Relaxed point defects in GeBr2Ca3 (C2/m)

Each is one defect in a periodic cell, named by the atoms that it adds and removes. Nearby atoms may have rearranged, and its site needn't be the most stable one. Unless it was free, the lattice is the bulk crystal's, which may come from another functional.

Ge in place of one Ca atom (Br16Ca23Ge9, charge -1, atomic moments summing to 0.4 μB), relaxed in r2SCAN:
48
Lattice="6.32 6.5618 -7.1017 -6.32 6.5618 7.1017 8.8626 6.5618 7.1152" pbc="T T T"
Br 5.036 6.715 -3.599
Br 8.821 8.202 -3.255
Ca 6.203 8.915 -1.559
Ca 9.93 10.691 -1.609
Ca 2.613 6.553 -1.527
Ca 2.419 10.738 -1.514
Ge 3.883 4.288 -0.322
Ge 0.189 2.33 -0.014
Ge 3.771 8.701 0.014
Ge 7.567 10.917 0.01
Ge 0.006 11.024 0.037
Br 3.819 13.095 0
Br 7.545 6.51 0.105
Br 11.461 13.183 0.102
Ge 1.885 3.88 1.132
Ca 4.715 6.447 1.513
Ca 1.339 8.901 1.52
Ca 8.931 8.928 1.564
Ca 5.166 10.693 1.558
Ca 12.762 10.817 1.572
Ca 8.634 13.107 1.561
Ca 1.17 13.222 1.562
Br -1.111 8.488 3.474
Br 6.267 13.067 3.547
Br 6.419 8.578 3.578
Br 2.527 10.978 3.571
Br 10.06 11.152 3.558
Br 10.105 15.177 3.574
Br -1.528 4.569 3.701
Br 2.785 6.762 3.779
Ca -3.853 8.858 5.405
Ca 0.262 6.545 5.538
Ca 0.019 10.709 5.502
Ca 7.541 10.857 5.584
Ca 7.436 15.618 5.584
Ca 7.876 6.716 5.669
Ca 3.713 8.907 5.653
Ca 4.023 13.093 5.672
Br 8.746 13.304 6.874
Ge 1.249 8.745 7.17
Ge 5.124 10.91 7.15
Ge 5.052 15.354 7.173
Ca -1.287 8.923 8.589
Ca 6.207 13.136 8.641
Ca 6.581 9.034 8.725
Ca 2.676 10.73 8.664
Br -0.176 11.051 10.649
Br 3.772 13.133 10.641

Ca in place of one Br atom (Br15Ca25Ge8, charge +1), relaxed in r2SCAN:
48
Lattice="6.32 6.5618 -7.1017 -6.32 6.5618 7.1017 8.8626 6.5618 7.1152" pbc="T T T"
Br 9.069 8.758 -3.642
Ca 4.952 6.565 -2.246
Ca 2.396 2.361 -1.673
Ca 6.462 9.306 -1.723
Ca 2.397 10.767 -1.671
Ca 2.022 6.564 -1.493
Ca 10.102 10.82 -1.476
Ge 3.872 4.49 -0.359
Ge 3.873 8.641 -0.355
Ge 0.058 2.215 -0.012
Ge 0.06 10.912 -0.011
Ge 7.655 11.012 0.038
Br 11.439 13.124 0.03
Br -0.167 6.564 0.227
Ca 4.904 6.564 1.397
Ca 5.157 10.699 1.402
Ca 1.492 4.182 1.47
Ca 1.497 8.948 1.472
Ca 8.907 8.921 1.536
Ca 1.079 13.128 1.559
Ca 8.659 13.122 1.657
Br 2.608 6.568 3.433
Br -1.172 4.674 3.504
Br -1.187 8.455 3.515
Br 6.285 8.564 3.488
Br 2.75 10.93 3.468
Br 9.827 11.076 3.629
Br 6.311 13.106 3.621
Br 9.812 15.169 3.633
Ca 0.144 10.386 5.378
Ca 0.248 6.561 5.543
Ca 7.791 6.564 5.619
Ca 3.78 8.863 5.633
Ca 7.401 10.721 5.583
Ca 4.045 13.118 5.62
Ca 7.405 15.526 5.588
Br 1.261 13.125 6.942
Br -2.507 6.562 7.047
Ge 1.329 8.673 7.145
Ge 5.046 10.9 7.201
Ge 5.043 15.343 7.193
Ca -1.173 8.998 8.502
Ca 2.586 10.765 8.641
Ca 6.533 8.915 8.709
Ca 6.046 13.123 8.723
Ca 6.53 17.327 8.705
Br -0.037 11.124 10.59
Br 3.736 13.125 10.678

Ca in place of one Br atom (Br15Ca25Ge8, charge +3), relaxed in r2SCAN:
48
Lattice="6.32 6.5618 -7.1017 -6.32 6.5618 7.1017 8.8626 6.5618 7.1152" pbc="T T T"
Br 5.107 6.646 -3.6
Br 9.019 8.408 -3.497
Ca 2.415 2.484 -1.569
Ca 2.82 6.568 -1.607
Ca 6.228 8.916 -1.564
Ca 2.388 10.752 -1.561
Ca 10.049 10.858 -1.547
Ge 3.929 4.376 -0.084
Ge 7.572 10.976 -0.063
Ge 3.786 8.763 -0.046
Ge 0.017 10.99 0.049
Ge -0.003 2.457 0.059
Ca 8.892 8.971 1.442
Ca 5.109 10.87 1.416
Ca 4.905 6.566 1.471
Ca 8.677 13.14 1.503
Ca 1.126 13.191 1.508
Ca 1.469 9.047 1.607
Ca 1.956 3.91 1.798
Br -1.35 4.763 3.529
Br 2.573 6.453 3.513
Br 6.162 8.38 3.539
Br 6.328 13.1 3.468
Br 10.148 15.207 3.514
Br -1.357 8.632 3.581
Br 2.644 11.121 3.551
Br 10.051 11.137 3.552
Ca 7.331 10.49 5.006
Ca 0.226 6.625 5.505
Ca 0.028 10.794 5.471
Ca 7.469 15.64 5.542
Ca 3.779 8.982 5.554
Ca 4.133 13.167 5.576
Ca 7.721 6.601 5.699
Br -2.543 6.633 7.022
Ge 1.382 8.787 7.027
Br 1.332 13.142 7.043
Ge 5.315 11.051 7.132
Ge 5.085 15.407 7.117
Br 5.088 6.613 7.161
Ca 8.108 11.773 7.773
Ca -0.983 8.899 8.584
Ca 2.693 10.784 8.592
Ca 6.378 8.853 8.748
Ca 6.472 17.348 8.721
Ca 5.667 13.4 8.957
Br 0.001 11.069 10.653
Br 3.465 13.204 10.699

Ca in place of one Br atom (Br15Ca25Ge8, charge -1, atomic moments summing to 0.5 μB), loosely relaxed in r2SCAN:
48
Lattice="6.32 6.5618 -7.1017 -6.32 6.5618 7.1017 8.8626 6.5618 7.1152" pbc="T T T"
Br 9.225 8.879 -3.671
Ca 4.942 6.563 -2.435
Ca 6.44 9.276 -1.802
Ca 2.385 2.36 -1.671
Ca 2.063 6.564 -1.662
Ca 2.38 10.765 -1.669
Ca 10.112 10.805 -1.471
Ge 3.867 4.495 -0.389
Ge 3.865 8.634 -0.383
Ge 0.068 2.206 -0.009
Ge 0.067 10.925 -0.007
Ge 7.653 11.007 0.008
Ca 4.886 6.563 1.346
Ca 5.144 10.669 1.35
Ca 1.496 4.188 1.444
Ca 1.497 8.944 1.446
Ca 8.882 8.944 1.566
Ca 8.665 13.123 1.646
Ca 0.929 13.13 1.745
Br 2.587 6.561 3.384
Br 2.907 10.795 3.439
Br -1.122 4.734 3.476
Br -1.132 8.395 3.483
Br 6.294 8.548 3.5
Br 6.26 13.108 3.628
Br 9.638 11.022 3.663
Br 9.626 15.225 3.667
Ca 0.126 10.413 5.301
Ca 0.242 6.563 5.53
Ca 7.816 6.566 5.642
Ca 3.794 8.88 5.64
Ca 7.389 10.69 5.636
Ca 7.39 15.561 5.643
Ca 4.021 13.121 5.7
Br -2.515 6.562 7.042
Br 5.112 6.561 6.97
Ge 1.333 8.678 7.111
Br 1.319 13.123 7.242
Ge 5.052 10.877 7.269
Br 8.721 13.127 7.252
Ge 5.048 15.371 7.267
Ca -1.178 9.025 8.448
Ca 2.565 10.741 8.668
Ca 6.089 13.125 8.733
Ca 6.577 8.814 8.816
Ca 6.57 17.439 8.814
Br -0.039 11.134 10.596
Br 3.814 13.123 10.734

Ca in place of one Br atom (Br15Ca25Ge8, charge -3, atomic moments summing to 0.5 μB), relaxed in r2SCAN:
48
Lattice="6.32 6.5618 -7.1017 -6.32 6.5618 7.1017 8.8626 6.5618 7.1152" pbc="T T T"
Br 9.275 8.968 -3.71
Ca 4.92 6.564 -2.47
Ca 6.476 9.214 -1.834
Ca 2.388 2.377 -1.675
Ca 2.066 6.569 -1.715
Ca 2.381 10.738 -1.68
Ca 10.121 10.783 -1.479
Ge 3.865 4.499 -0.403
Ge 3.867 8.632 -0.398
Ge 0.082 2.202 -0.007
Ge 0.077 10.929 -0.003
Ge 7.66 10.997 -0.019
Ca 4.872 6.564 1.331
Ca 5.142 10.647 1.307
Ca 1.501 4.211 1.417
Ca 1.506 8.925 1.422
Ca 8.885 8.971 1.59
Ca 8.682 13.121 1.602
Ca 12.894 10.9 1.723
Ca 0.891 13.13 1.82
Br 2.568 6.575 3.361
Br 2.969 10.721 3.397
Br -1.078 4.744 3.47
Br -1.143 8.385 3.506
Br 6.307 8.558 3.52
Br 6.218 13.118 3.624
Br 9.549 11.019 3.668
Br 9.524 15.217 3.678
Ca 0.169 10.479 5.274
Ca 0.243 6.565 5.526
Ca 3.801 8.9 5.623
Ca 7.838 6.565 5.653
Ca 7.396 10.693 5.686
Ca 3.909 13.117 5.722
Ca 7.387 15.559 5.694
Br 5.089 6.561 6.879
Br -2.491 6.562 7.024
Ge 1.343 8.691 7.088
Br 8.719 13.129 7.234
Ge 5.041 10.881 7.278
Ge 5.034 15.359 7.279
Br 1.36 13.118 7.536
Ca -1.176 9.045 8.41
Ca 2.577 10.711 8.695
Ca 6.1 13.12 8.729
Ca 6.578 8.79 8.826
Br -0.034 11.127 10.616
Br 3.839 13.118 10.754

Ca in place of one Br atom (Br15Ca25Ge8, charge +2, atomic moments summing to 0.3 μB), relaxed in r2SCAN:
48
Lattice="6.32 6.5618 -7.1017 -6.32 6.5618 7.1017 8.8626 6.5618 7.1152" pbc="T T T"
Br 5.067 6.644 -3.584
Br 9.008 8.426 -3.505
Ca 2.429 2.475 -1.553
Ca 6.21 8.918 -1.563
Ca 10.059 10.846 -1.551
Ca 2.685 6.568 -1.523
Ca 2.396 10.758 -1.541
Ge 3.942 4.374 -0.08
Ge 7.575 10.969 -0.071
Ge 3.794 8.764 -0.043
Ge 0.005 2.464 0.057
Ge 0.018 10.998 0.052
Ca 8.897 8.978 1.437
Ca 5.106 10.852 1.417
Ca 4.92 6.572 1.465
Ca 1.41 8.954 1.533
Ca 8.674 13.14 1.487
Ca 1.101 13.19 1.515
Ca 1.946 3.941 1.784
Br 6.307 13.101 3.446
Br -1.39 4.76 3.542
Br 2.608 6.451 3.535
Br 6.189 8.405 3.538
Br 2.633 11.107 3.541
Br 10.068 11.111 3.526
Br 10.154 15.215 3.503
Br -1.367 8.629 3.589
Ca 7.357 10.529 5.023
Ca 0.23 6.622 5.511
Ca 3.783 9.001 5.545
Ca 0.025 10.797 5.464
Ca 4.12 13.175 5.573
Ca 7.538 15.524 5.62
Ca 7.742 6.601 5.709
Br -2.542 6.634 7.036
Ge 1.389 8.793 7.017
Br 1.334 13.145 7.038
Ge 5.3 11.055 7.124
Ge 5.078 15.411 7.118
Br 5.096 6.622 7.151
Ca 8.131 11.836 7.735
Ca -0.972 8.917 8.585
Ca 2.696 10.778 8.592
Ca 6.395 8.886 8.738
Ca 6.47 17.359 8.707
Ca 5.678 13.398 8.944
Br 0.03 11.043 10.666
Br 3.479 13.208 10.697

Ca in place of one Br atom (Br15Ca25Ge8, charge -2, atomic moments summing to 0.2 μB), relaxed in r2SCAN:
48
Lattice="6.32 6.5618 -7.1017 -6.32 6.5618 7.1017 8.8626 6.5618 7.1152" pbc="T T T"
Br 9.242 8.87 -3.679
Ca 4.979 6.564 -2.412
Ca 6.422 9.258 -1.839
Ca 2.389 2.357 -1.659
Ca 2.089 6.574 -1.714
Ca 2.39 10.749 -1.682
Ca 10.105 10.794 -1.478
Ge 3.859 4.494 -0.383
Ge 3.859 8.635 -0.373
Ge 0.064 2.197 -0.013
Ge 0.081 10.947 -0.005
Ge 7.647 10.99 -0.012
Ca 5.139 10.662 1.328
Ca 1.483 4.183 1.44
Ca 4.873 6.564 1.354
Ca 1.507 8.948 1.436
Ca 8.889 8.955 1.578
Ca 8.656 13.115 1.616
Ca 0.915 13.14 1.801
Br 2.583 6.549 3.401
Br 2.965 10.742 3.423
Br -1.113 4.774 3.47
Br -1.118 8.4 3.477
Br 6.318 8.55 3.509
Br 6.228 13.101 3.609
Br 9.602 11.032 3.662
Br 9.555 15.22 3.669
Ca 0.139 10.442 5.291
Ca 0.238 6.563 5.534
Ca 7.831 6.57 5.629
Ca 3.796 8.88 5.641
Ca 7.389 10.681 5.654
Ca 3.965 13.122 5.704
Ca 7.39 15.576 5.677
Br 5.108 6.552 6.928
Br -2.501 6.564 7.03
Ge 1.331 8.684 7.102
Br 8.737 13.133 7.222
Ge 5.044 10.887 7.267
Ge 5.039 15.368 7.264
Br 1.336 13.13 7.408
Ca -1.185 9.026 8.432
Ca 2.571 10.731 8.674
Ca 6.1 13.13 8.714
Ca 6.571 8.838 8.831
Ca 6.573 17.435 8.811
Br -0.059 11.12 10.602
Br 3.848 13.131 10.735

Ca in place of one Br atom (Br15Ca25Ge8, charge -4, atomic moments summing to 0.3 μB), relaxed in r2SCAN:
48
Lattice="6.32 6.5618 -7.1017 -6.32 6.5618 7.1017 8.8626 6.5618 7.1152" pbc="T T T"
Br 9.302 8.98 -3.719
Ca 4.933 6.562 -2.485
Ca 2.068 6.568 -1.755
Ca 6.476 9.238 -1.846
Ca 2.375 2.379 -1.68
Ca 2.372 10.737 -1.674
Ca 10.117 10.788 -1.488
Ge 3.861 4.5 -0.415
Ge 3.868 8.63 -0.406
Ge 0.075 2.187 0.013
Ge 0.066 10.938 0.017
Ge 7.67 11.001 -0.009
Ca 4.867 6.563 1.335
Ca 5.147 10.643 1.302
Ca 1.492 4.212 1.421
Ca 1.492 8.921 1.429
Ca 8.877 8.967 1.593
Ca 8.723 13.126 1.605
Ca 12.886 10.925 1.741
Ca 0.876 13.124 1.838
Br 2.575 6.571 3.345
Br 3 10.715 3.386
Br -1.103 4.75 3.48
Br -1.158 8.375 3.515
Br 6.308 8.55 3.512
Br 6.235 13.125 3.648
Br 9.525 11.005 3.673
Br 9.513 15.238 3.685
Ca 0.171 10.456 5.256
Ca 0.245 6.563 5.531
Ca 7.845 6.563 5.643
Ca 3.796 8.9 5.612
Ca 7.405 10.69 5.7
Ca 3.906 13.115 5.731
Ca 7.397 15.559 5.702
Br 5.098 6.564 6.837
Br -2.5 6.562 7.032
Ge 1.35 8.689 7.094
Br 8.729 13.126 7.23
Ge 5.039 10.874 7.282
Ge 5.035 15.368 7.279
Br 1.35 13.116 7.53
Ca -1.172 9.051 8.401
Ca 2.567 10.715 8.7
Ca 6.105 13.122 8.732
Ca 6.57 8.765 8.841
Br -0.029 11.134 10.613
Br 3.846 13.115 10.765

Ca in place of one Ge atom (Br16Ca25Ge7, charge +2, atomic moments summing to 0.6 μB), relaxed in r2SCAN:
48
Lattice="6.32 6.5618 -7.1017 -6.32 6.5618 7.1017 8.8626 6.5618 7.1152" pbc="T T T"
Br 5.001 6.336 -3.466
Ca 6.213 8.786 -1.556
Ca 2.391 10.748 -1.599
Ca 2.565 6.471 -1.534
Ca 10.211 10.696 -1.343
Ge 3.751 8.648 -0.149
Ge 7.605 10.898 -0.078
Ca 0.025 3.766 0.11
Br 11.415 13.107 0.057
Ge 3.268 4.147 0.185
Ca 5.049 10.688 1.31
Ca 4.683 6.468 1.489
Ca 8.961 8.825 1.499
Ca 1.403 9.026 1.485
Ca 1.068 13.249 1.517
Ca 8.658 13.155 1.459
Ca 1.765 4.171 2.764
Br 6.133 8.268 3.429
Br 2.843 11.043 3.45
Br 10.128 11.242 3.433
Br 2.42 6.92 3.532
Br 6.433 13.378 3.546
Br 10.162 15.194 3.485
Br -1.296 4.715 3.642
Br -1.346 8.661 3.645
Br 2.764 14.758 3.654
Ca 7.174 10.711 4.527
Ca -3.9 8.715 5.34
Ca 3.7 8.903 5.52
Ca 0.178 6.633 5.601
Ca 7.793 6.711 5.61
Ca 4.174 13.011 5.63
Ca 7.484 15.571 5.607
Ca -0.379 10.728 5.718
Br -2.561 6.548 7.045
Ge 5.562 10.702 6.983
Ge 1.258 8.852 7.112
Br 1.27 13.005 7.101
Br 8.853 13.312 7.097
Ge 8.866 17.642 7.106
Ge 5.125 15.208 7.234
Ca 2.881 10.726 8.531
Ca -1.177 8.891 8.71
Ca 6.275 13.045 8.654
Ca 6.483 17.298 8.696
Ca 6.39 8.675 8.894
Br 3.831 12.945 10.588
Br -0.222 11.069 10.731

Ca in place of one Ge atom (Br16Ca25Ge7, charge +6), relaxed in r2SCAN:
48
Lattice="6.32 6.5618 -7.1017 -6.32 6.5618 7.1017 8.8626 6.5618 7.1152" pbc="T T T"
Br 4.951 6.647 -3.626
Br 8.666 8.653 -3.602
Ca 2.554 6.593 -1.602
Ca 6.219 8.847 -1.55
Ca 10.07 10.742 -1.514
Ca 2.412 10.801 -1.549
Ca 1.237 2.814 -1.329
Ge 3.491 4.152 -0.144
Ge 3.758 8.674 -0.061
Ge 7.675 10.745 0.042
Br 7.534 6.51 0.116
Br 3.66 12.845 0.427
Ca 4.818 6.499 1.437
Ca 1.421 9.071 1.508
Ca 5.242 10.593 1.54
Ca 8.471 13.116 1.504
Ca 12.7 10.809 1.601
Ca 9.037 8.877 1.692
Ca 1.033 13.036 1.704
Ca 1.404 4.518 1.813
Br -0.95 8.521 3.112
Br -1.194 4.483 3.463
Br 6.115 13.175 3.511
Br 9.963 15.155 3.518
Br 2.78 6.483 3.596
Br 9.697 11.233 3.645
Br 6.491 8.64 3.677
Br 2.364 11.14 3.652
Ca 0.536 6.188 5.427
Ca 7.004 11.127 5.4
Ca 7.465 6.434 5.486
Ca -0.081 11.026 5.507
Ca 7.485 15.498 5.539
Ca 3.492 8.915 5.569
Ca 3.837 13.189 5.635
Ca -1.946 8.28 5.694
Ge 0.861 8.663 6.93
Br 8.768 13.012 7.04
Ge 5.104 15.321 7.122
Ge 8.78 17.664 7.063
Br 4.995 6.634 7.166
Ge 4.882 10.909 7.206
Ca 2.362 10.557 8.604
Ca 6.116 13.128 8.685
Ca 6.147 8.934 8.786
Ca -1.322 8.89 8.882
Br -0.047 11.09 10.578
Br 4.249 13.65 11.146

Ca in place of one Ge atom (Br16Ca25Ge7, charge +3, atomic moments summing to 0.3 μB), relaxed in r2SCAN:
48
Lattice="6.32 6.5618 -7.1017 -6.32 6.5618 7.1017 8.8626 6.5618 7.1152" pbc="T T T"
Br 4.98 6.325 -3.479
Ca 6.232 8.786 -1.585
Ca 2.364 10.747 -1.612
Ca 2.549 6.485 -1.543
Ca 10.243 10.718 -1.294
Ge 3.758 8.663 -0.183
Ge 7.614 10.907 -0.122
Ca 0.022 3.767 0.127
Br 11.433 13.121 0.115
Ge 3.231 4.152 0.198
Ca 5.053 10.717 1.263
Ca 4.704 6.489 1.455
Ca 8.936 8.834 1.491
Ca 1.423 9.032 1.485
Ca 8.63 13.15 1.468
Ca 1.101 13.242 1.559
Ca 1.807 4.157 2.783
Br 6.195 8.298 3.365
Br 2.865 11.042 3.442
Br -1.123 4.684 3.489
Br 2.506 6.888 3.55
Br 6.358 13.306 3.506
Br 10.127 15.172 3.493
Br -1.324 8.655 3.646
Br 9.959 11.165 3.567
Br 2.788 14.778 3.682
Ca 7.099 10.698 4.573
Ca -3.884 8.733 5.313
Ca 3.684 8.906 5.54
Ca 0.202 6.645 5.575
Ca 7.771 6.68 5.564
Ca 7.481 15.571 5.612
Ca -0.376 10.729 5.716
Ca 4.151 13.02 5.661
Br -2.572 6.56 6.986
Ge 5.561 10.704 7.016
Ge 1.251 8.855 7.117
Br 1.266 13.003 7.093
Br 8.85 13.317 7.102
Ge 8.868 17.668 7.107
Ge 5.128 15.215 7.257
Ca 2.857 10.728 8.552
Ca -1.181 8.878 8.701
Ca 6.281 13.063 8.666
Ca 6.514 17.288 8.708
Ca 6.371 8.686 8.937
Br 3.833 12.956 10.605
Br -0.255 11.08 10.737

Ca in place of one Ge atom (Br16Ca25Ge7, charge +1, atomic moments summing to 0.3 μB), relaxed in r2SCAN:
48
Lattice="6.32 6.5618 -7.1017 -6.32 6.5618 7.1017 8.8626 6.5618 7.1152" pbc="T T T"
Br 4.958 6.24 -3.408
Ca 6.187 8.755 -1.598
Ca 2.388 10.788 -1.588
Ca 2.548 6.458 -1.53
Ca 10.217 10.666 -1.346
Ge 3.722 8.645 -0.161
Ge 7.604 10.864 -0.083
Ge 0.004 11.19 0.003
Br 11.42 13.116 0.038
Ca 0.007 3.72 0.072
Ge 3.211 4.097 0.19
Ca 5.048 10.653 1.315
Ca 8.674 13.149 1.443
Ca 4.591 6.437 1.491
Ca 8.977 8.798 1.533
Ca 1.378 9.079 1.488
Ca 1.07 13.406 1.552
Ca 1.646 4.047 2.808
Br 5.92 8.241 3.436
Br 10.22 11.376 3.36
Br 2.322 6.877 3.501
Br 2.864 11.043 3.469
Br 10.152 15.241 3.499
Br -1.325 8.699 3.629
Br 6.531 13.37 3.582
Br -1.407 4.851 3.74
Br 2.979 14.769 3.669
Ca 7.255 10.603 4.432
Ca -3.966 8.724 5.229
Ca 3.706 8.885 5.508
Ca 0.161 6.63 5.618
Ca 7.789 6.833 5.576
Ca 4.266 12.978 5.628
Ca 7.519 15.622 5.624
Ca -0.411 10.715 5.733
Ge 5.629 10.652 6.965
Br -2.558 6.557 7.083
Ge 1.264 8.851 7.107
Br 1.275 12.998 7.094
Br 8.859 13.326 7.117
Ge 5.152 15.206 7.251
Ca 2.925 10.708 8.505
Ca -1.168 8.879 8.713
Ca 6.29 13.026 8.653
Ca 6.48 17.339 8.694
Ca 6.487 8.699 9.011
Br 3.854 12.835 10.525
Br -0.247 11.059 10.719

Ca in place of one Ge atom (Br16Ca25Ge7, charge +5, atomic moments summing to 0.3 μB), relaxed in r2SCAN:
48
Lattice="6.32 6.5618 -7.1017 -6.32 6.5618 7.1017 8.8626 6.5618 7.1152" pbc="T T T"
Br 4.946 6.644 -3.628
Br 8.66 8.643 -3.603
Ca 2.563 6.592 -1.598
Ca 6.208 8.874 -1.538
Ca 10.056 10.702 -1.473
Ca 2.419 10.81 -1.544
Ca 1.261 2.824 -1.329
Ge 3.513 4.157 -0.142
Ge 3.746 8.686 -0.06
Ge 7.635 10.784 0.035
Br 7.52 6.519 0.11
Br 3.635 12.896 0.463
Ca 4.806 6.503 1.418
Ca 1.407 9.071 1.488
Ca 5.222 10.62 1.534
Ca 8.457 13.106 1.505
Ca 9.037 8.906 1.633
Ca 1.003 13.046 1.683
Ca 1.41 4.472 1.798
Br -0.94 8.518 3.125
Br -1.19 4.483 3.444
Br 6.12 13.166 3.52
Br 9.967 15.143 3.518
Br 2.782 6.464 3.583
Br 6.486 8.642 3.682
Br 2.35 11.143 3.651
Br 9.681 11.232 3.656
Ca 0.54 6.201 5.404
Ca 7.002 11.11 5.438
Ca 7.491 6.432 5.496
Ca -0.083 11.027 5.515
Ca 3.497 8.922 5.569
Ca 3.832 13.184 5.643
Ca 7.483 15.497 5.575
Ca -1.933 8.283 5.708
Ge 0.869 8.665 6.938
Ge 8.811 17.662 7.049
Br 8.77 12.984 7.068
Ge 5.1 15.278 7.115
Br 5.004 6.631 7.16
Ge 4.867 10.9 7.209
Ca 2.368 10.561 8.613
Ca 6.103 13.13 8.679
Ca 6.407 17.313 8.656
Ca 6.177 8.943 8.75
Ca -1.311 8.906 8.896
Br -0.039 11.105 10.574
Br 4.272 13.66 11.155

Br in place of one Ge atom (Br33Ca48Ge15, charge +3), relaxed in r2SCAN:
96
Lattice="5.0487 0 -14.2102 -7.5913 -13.1236 -0.0067 -7.5913 13.1236 -0.0067" pbc="T T T"
Ge -6.347 -4.361 -14.212
Br 1.354 0.069 -14.202
Ca -5.269 -6.538 -12.679
Ca -1.15 -4.157 -12.653
Ca 2.606 -2.377 -12.651
Ca -1.508 0.004 -12.678
Ca -4.937 2.371 -12.652
Ca -1.191 4.212 -12.664
Ca -5.25 6.584 -12.695
Ca -1.165 8.917 -12.66
Ca -4.941 -2.393 -12.649
Ca -8.973 -0.194 -12.588
Ca -1.021 -8.731 -12.536
Ca 2.38 2.397 -12.53
Br -3.8 -12.947 -10.822
Br -3.667 -8.706 -10.848
Br -7.732 2.032 -10.808
Br -3.79 -4.599 -10.681
Br -7.611 -2.01 -10.658
Br 0.02 -1.973 -10.683
Br -3.846 0.022 -10.689
Br -0.007 2.047 -10.676
Br -3.81 4.563 -10.686
Br -0.001 6.534 -10.673
Br -7.588 6.567 -10.687
Br -3.782 8.598 -10.691
Ca -6.476 -8.905 -8.603
Ca -2.328 -6.548 -8.628
Ca -6.435 -4.21 -8.626
Ca -10.224 -2.377 -8.619
Ca -2.646 -2.364 -8.645
Ca -6.125 -0.001 -8.613
Ca 1.449 0.029 -8.614
Ca -10.228 2.375 -8.642
Ca -2.65 2.381 -8.631
Ca -6.407 4.23 -8.628
Ca -2.338 6.572 -8.623
Ca -6.43 8.962 -8.643
Ge -5.066 -10.9 -7.112
Br -5.067 -6.571 -7.112
Ge -8.865 -4.363 -7.101
Ge -1.269 -4.363 -7.122
Ge -5.067 -2.2 -7.112
Br -8.86 0.011 -7.129
Br -1.273 0.011 -7.093
Ge -5.067 2.207 -7.111
Ge -8.842 4.375 -7.141
Ge -1.292 4.376 -7.082
Br -5.067 6.59 -7.112
Ge -5.066 10.966 -7.111
Ca -3.657 -8.904 -5.62
Ca -7.805 -6.548 -5.594
Ca -3.698 -4.21 -5.597
Ca -7.487 -2.363 -5.578
Ca 0.09 -2.377 -5.605
Ca -11.582 0.029 -5.609
Ca -4.008 -0.001 -5.61
Ca -7.482 2.381 -5.592
Ca 0.095 2.376 -5.581
Ca -3.727 4.231 -5.595
Ca -7.795 6.572 -5.6
Ca -3.703 8.962 -5.58
Br -2.522 -2.01 -3.565
Br -10.132 6.533 -3.55
Br -6.343 -4.599 -3.542
Br -10.154 -1.973 -3.54
Br -6.286 0.022 -3.533
Br -10.125 2.047 -3.546
Br -6.323 4.563 -3.536
Br -2.545 6.567 -3.536
Br -6.351 8.597 -3.532
Br -6.333 -12.946 -3.401
Br -6.466 -8.705 -3.375
Br -2.401 2.032 -3.414
Ca -9.112 -8.73 -1.687
Ca -12.513 2.397 -1.693
Ca -8.983 -4.157 -1.57
Ca -12.739 -2.378 -1.573
Ca -5.192 -2.393 -1.574
Ca -1.161 -0.194 -1.635
Ca -5.196 2.371 -1.57
Ca -8.941 4.212 -1.559
Ca -8.968 8.916 -1.563
Ca -4.864 -6.538 -1.543
Ca -8.624 0.004 -1.545
Ca -4.883 6.585 -1.528
Br -7.591 -10.915 -0.006
Br -7.591 -6.687 -0.006
Ge -3.786 -4.361 -0.011
Ge -7.591 -2.197 -0.006
Br -11.487 0.069 -0.021
Ge -7.59 2.217 -0.006
Ge -11.424 4.345 -0.009
Ge -3.757 4.345 -0.003
Br -7.591 6.572 -0.006
Ge -7.591 10.978 -0.007
